Relaxed structures: Pm-3m PrHg(100) on Pm-3m CsPbBr3(100)

5 cells of PrHg(100) on 2 of CsPbBr3(100), with [02-1] along [011]; the film is strained by −2.8% and −2.8% in the plane and +4.8% along its normal. The learned potential PET-MAD placed the film on the substrate, for up to three pairs of terminations. DFT then relaxed up to 6 Å on each side of the interface, with the rest of the substrate held and the rest of the film rigid, and the same atoms of each slab alone.

The interface (24 Br, 8 Cs, 20 Hg, 8 Pb and 20 Pr atoms), relaxed in r2SCAN+rVV10:
80
Lattice="5.8804 5.8804 0 -5.8804 5.8804 0 0 0 50.4" pbc="T T F"
Br 2.912 2.928 6.562
Br 2.912 8.808 6.562
Cs -0.006 5.877 7.213
Cs 5.874 5.877 7.213
Pb 2.93 2.939 9.458
Pb 2.93 8.819 9.458
Br -0.009 2.929 9.656
Br -2.959 5.877 9.652
Br 2.921 5.877 9.652
Br -0.009 8.809 9.656
Cs 0 0 12.531
Br -2.94 2.94 12.531
Br 2.94 2.94 12.531
Cs 0 5.88 12.531
Pb -2.94 2.94 15.472
Br 0 2.94 15.472
Pb 2.94 2.94 15.472
Br -2.94 5.88 15.472
Br 2.94 5.88 15.472
Br 0 8.821 15.472
Cs 0 0 18.412
Br -2.94 2.94 18.412
Br 2.94 2.94 18.412
Cs 0 5.88 18.412
Pb -2.94 2.94 21.352
Br 0 2.94 21.352
Pb 2.94 2.94 21.352
Br -2.94 5.88 21.352
Br 2.94 5.88 21.352
Br 0 8.821 21.352
Cs -0.028 6.05 23.782
Cs -0.058 11.614 23.866
Br -2.527 8.79 24.298
Br 2.587 8.903 24.264
Pb 1.046 3.554 26.941
Br 3.187 6.278 27.007
Br -4.122 6.613 27.095
Pb -1.945 3.222 27.276
Br 0.051 9.615 27.921
Br -0.765 6.11 28.023
Pr 5.278 6.446 29.235
Pr -2.426 8.525 29.25
Pr 1.58 7.347 29.472
Pr -3.366 4.922 29.551
Pr 0.206 4.012 30.235
Hg 3.02 5.133 31.223
Hg -4.332 7.345 31.493
Hg -2.191 2.534 31.589
Hg -1.086 6.54 31.661
Hg 0.137 9.771 31.669
Pr -3.235 4.999 33.502
Pr 5.026 6.336 33.487
Pr 1.366 7.367 33.474
Pr -2.243 8.748 33.528
Pr 0.281 3.943 33.652
Hg 1.4 1.591 35.496
Hg -2.128 2.767 35.496
Hg 2.576 5.119 35.496
Hg -0.952 6.295 35.496
Hg 0.224 9.824 35.496
Pr 0.224 3.943 37.5
Pr -3.304 5.119 37.5
Pr 4.928 6.295 37.5
Pr 1.4 7.472 37.5
Pr -2.128 8.648 37.5
Hg 1.408 1.592 39.585
Hg -2.12 2.768 39.585
Hg 2.584 5.12 39.585
Hg -0.945 6.296 39.585
Hg 0.232 9.825 39.585
Pr 0.229 3.936 41.64
Pr -3.299 5.112 41.64
Pr 4.934 6.288 41.64
Pr 1.405 7.464 41.64
Pr -2.123 8.64 41.64
Hg 1.406 1.582 43.542
Hg -2.123 2.758 43.542
Hg 2.582 5.11 43.542
Hg -0.946 6.286 43.542
Hg 0.23 9.815 43.542

The strained slab of Pm-3m PrHg(100) alone (20 Hg and 20 Pr atoms), relaxed in r2SCAN+rVV10:
40
Lattice="5.8804 5.8804 0 -5.8804 5.8804 0 0 0 28" pbc="T T F"
Pr 0.233 3.994 7.333
Pr -3.284 5.178 7.35
Pr 1.432 7.513 7.32
Pr -2.099 8.707 7.328
Pr 4.954 6.34 7.372
Hg 1.436 1.663 9.113
Hg -2.117 2.824 9.119
Hg 2.581 5.162 9.118
Hg -0.92 6.359 9.113
Hg 0.256 9.849 9.119
Pr 0.238 3.994 11.126
Pr -3.283 5.179 11.124
Pr 4.955 6.345 11.118
Pr 1.427 7.52 11.13
Pr -2.105 8.703 11.128
Hg 1.423 1.644 13.062
Hg -2.106 2.82 13.062
Hg 2.599 5.172 13.062
Hg -0.929 6.348 13.062
Hg 0.247 9.877 13.062
Pr 0.247 3.996 15.066
Pr -3.282 5.172 15.066
Pr 4.951 6.348 15.066
Pr 1.423 7.525 15.066
Pr -2.106 8.701 15.066
Hg 1.43 1.645 17.151
Hg -2.098 2.821 17.151
Hg 2.606 5.173 17.151
Hg -0.922 6.349 17.151
Hg 0.254 9.878 17.151
Pr 0.252 3.989 19.206
Pr -3.276 5.165 19.206
Pr 4.956 6.341 19.206
Pr 1.428 7.517 19.206
Pr -2.1 8.693 19.206
Hg 1.428 1.635 21.108
Hg -2.1 2.811 21.108
Hg 2.604 5.163 21.108
Hg -0.924 6.339 21.108
Hg 0.252 9.868 21.108

The interface (24 Br, 8 Cs, 20 Hg, 8 Pb and 20 Pr atoms), relaxed in r2SCAN+rVV10:
80
Lattice="5.8804 5.8804 0 -5.8804 5.8804 0 0 0 51.2" pbc="T T F"
Pb 2.93 2.936 6.87
Pb 2.93 8.816 6.87
Br -0.008 2.933 7.236
Br -2.949 5.874 7.237
Br 2.932 5.874 7.237
Br -0.008 8.814 7.236
Br 2.932 2.935 9.699
Cs -0.001 5.877 9.718
Br 2.932 8.816 9.699
Cs -0.001 11.757 9.718
Pb -2.94 2.94 12.696
Br 0 2.94 12.696
Pb 2.94 2.94 12.696
Br -2.94 5.88 12.696
Br 2.94 5.88 12.696
Br 0 8.821 12.696
Cs 0 0 15.636
Br -2.94 2.94 15.636
Br 2.94 2.94 15.636
Cs 0 5.88 15.636
Pb -2.94 2.94 18.576
Br 0 2.94 18.576
Pb 2.94 2.94 18.576
Br -2.94 5.88 18.576
Br 2.94 5.88 18.576
Br 0 8.821 18.576
Cs 0 0 21.516
Br -2.94 2.94 21.516
Br 2.94 2.94 21.516
Cs 0 5.88 21.516
Br 0.012 2.916 24.142
Br -2.931 5.881 24.129
Br 2.96 5.895 24.076
Br -0.002 8.807 24.114
Pb -2.946 2.964 24.457
Pb 2.952 2.965 24.52
Cs 0.074 5.869 26.247
Cs 5.867 5.871 26.332
Br -2.692 7.487 27.895
Br 1.666 8.758 27.853
Pr -2.669 4.961 29.841
Pr 1.3 3.256 29.938
Pr -0.717 8.608 30.053
Pr 2.555 6.894 30.163
Pr -0.025 0.225 30.9
Hg -0.097 5.829 31.562
Hg -1.272 2.889 31.797
Hg 3.419 4.514 32.002
Hg -3.12 7.26 32.03
Hg 1.521 9.406 32.09
Pr 1.191 3.619 33.964
Pr 2.561 7.049 33.956
Pr -0.901 8.345 34.014
Pr 0.137 0.146 34.116
Pr -2.188 4.881 34.09
Hg -1.017 2.466 35.99
Hg 3.687 4.818 35.99
Hg 0.159 5.994 35.99
Hg -3.369 7.17 35.99
Hg 1.335 9.522 35.99
Pr 1.335 3.642 37.994
Pr -2.193 4.818 37.994
Pr -5.721 5.994 37.994
Pr 2.511 7.17 37.994
Pr -1.017 8.346 37.994
Hg -1.009 2.467 40.079
Hg 3.695 4.819 40.079
Hg 0.167 5.995 40.079
Hg -3.361 7.171 40.079
Hg 1.343 9.523 40.079
Pr 1.341 3.635 42.134
Pr -2.188 4.811 42.134
Pr -5.716 5.987 42.134
Pr 2.517 7.163 42.134
Pr -1.012 8.339 42.134
Hg -1.011 2.457 44.036
Hg 3.693 4.809 44.036
Hg 0.165 5.985 44.036
Hg -3.363 7.161 44.036
Hg 1.341 9.513 44.036

The interface (24 Br, 8 Cs, 20 Hg, 8 Pb and 20 Pr atoms), relaxed in r2SCAN+rVV10:
80
Lattice="5.8804 5.8804 0 -5.8804 5.8804 0 0 0 51.2" pbc="T T F"
Br 2.912 2.928 6.799
Br 2.912 8.808 6.799
Cs -0.006 5.877 7.45
Cs 5.874 5.877 7.45
Pb 2.93 2.939 9.695
Pb 2.93 8.819 9.695
Br -0.009 2.929 9.893
Br -2.959 5.877 9.889
Br 2.921 5.877 9.889
Br -0.009 8.809 9.893
Cs 0 0 12.769
Br -2.94 2.94 12.769
Br 2.94 2.94 12.769
Cs 0 5.88 12.769
Pb -2.94 2.94 15.709
Br 0 2.94 15.709
Pb 2.94 2.94 15.709
Br -2.94 5.88 15.709
Br 2.94 5.88 15.709
Br 0 8.821 15.709
Cs 0 0 18.649
Br -2.94 2.94 18.649
Br 2.94 2.94 18.649
Cs 0 5.88 18.649
Pb -2.94 2.94 21.589
Br 0 2.94 21.589
Pb 2.94 2.94 21.589
Br -2.94 5.88 21.589
Br 2.94 5.88 21.589
Br 0 8.821 21.589
Cs -0.005 5.916 24.243
Cs 5.807 5.879 24.269
Br -2.828 8.925 24.532
Br 3.019 8.698 24.553
Br 0.094 3.584 27.15
Br -3.47 5.859 27.053
Br 0.1 8.191 27.164
Br 3.684 5.864 27.362
Pb -2.866 8.77 27.51
Pb -2.872 2.96 27.619
Hg -0.071 4.45 29.993
Hg 4.997 6.558 29.957
Hg -3.435 5.497 30.108
Hg 1.008 7.784 30.113
Hg -2.211 8.819 30.476
Pr -2.346 3.017 31.917
Pr 2.403 5.46 31.953
Pr 1.124 1.919 32.056
Pr -1.105 6.469 32.216
Pr 0.131 10.182 32.162
Hg 4.706 6.59 34.04
Hg -2.315 8.998 34.002
Hg 0.156 4.222 34.087
Hg -3.48 5.456 34.12
Hg 1.274 7.751 34.067
Pr 1.251 1.895 36.055
Pr -2.277 3.071 36.055
Pr 2.427 5.423 36.055
Pr -1.101 6.599 36.055
Pr 0.075 10.128 36.055
Hg 0.075 4.247 38.06
Hg -3.453 5.423 38.06
Hg 4.779 6.599 38.06
Hg 1.251 7.776 38.06
Hg -2.277 8.952 38.06
Pr 1.251 1.893 40.116
Pr -2.277 3.069 40.116
Pr 2.427 5.421 40.116
Pr -1.101 6.597 40.116
Pr 0.075 10.126 40.116
Hg 0.079 4.242 42.266
Hg -3.449 5.418 42.266
Hg 4.783 6.594 42.266
Hg 1.255 7.77 42.266
Hg -2.273 8.946 42.266
Pr 1.254 1.886 44.199
Pr -2.274 3.062 44.199
Pr 2.43 5.414 44.199
Pr -1.098 6.59 44.199
Pr 0.078 10.118 44.199

The strained slab of Pm-3m PrHg(100) alone (20 Hg and 20 Pr atoms), relaxed in r2SCAN+rVV10:
40
Lattice="5.8804 5.8804 0 -5.8804 5.8804 0 0 0 28" pbc="T T F"
Hg 0.074 4.248 7.056
Hg -3.455 5.424 7.056
Hg 4.778 6.601 7.056
Hg 1.25 7.777 7.056
Hg -2.279 8.953 7.056
Pr 1.25 1.896 8.944
Pr -2.279 3.072 8.944
Pr 2.426 5.425 8.944
Pr -1.103 6.601 8.944
Pr 0.074 10.129 8.944
Hg 0.073 4.25 10.943
Hg -3.456 5.426 10.943
Hg 4.777 6.602 10.943
Hg 1.249 7.778 10.943
Hg -2.28 8.954 10.943
Pr 1.247 1.899 12.951
Pr -2.281 3.075 12.951
Pr 2.423 5.427 12.951
Pr -1.105 6.603 12.951
Pr 0.071 10.131 12.951
Hg 0.071 4.251 14.956
Hg -3.457 5.427 14.956
Hg 4.775 6.603 14.956
Hg 1.247 7.779 14.956
Hg -2.281 8.955 14.956
Pr 1.247 1.897 17.012
Pr -2.281 3.073 17.012
Pr 2.423 5.425 17.012
Pr -1.105 6.601 17.012
Pr 0.071 10.129 17.012
Hg 0.075 4.246 19.163
Hg -3.453 5.422 19.163
Hg 4.779 6.598 19.163
Hg 1.251 7.774 19.163
Hg -2.277 8.95 19.163
Pr 1.25 1.889 21.096
Pr -2.278 3.065 21.096
Pr 2.426 5.418 21.096
Pr -1.102 6.594 21.096
Pr 0.074 10.122 21.096
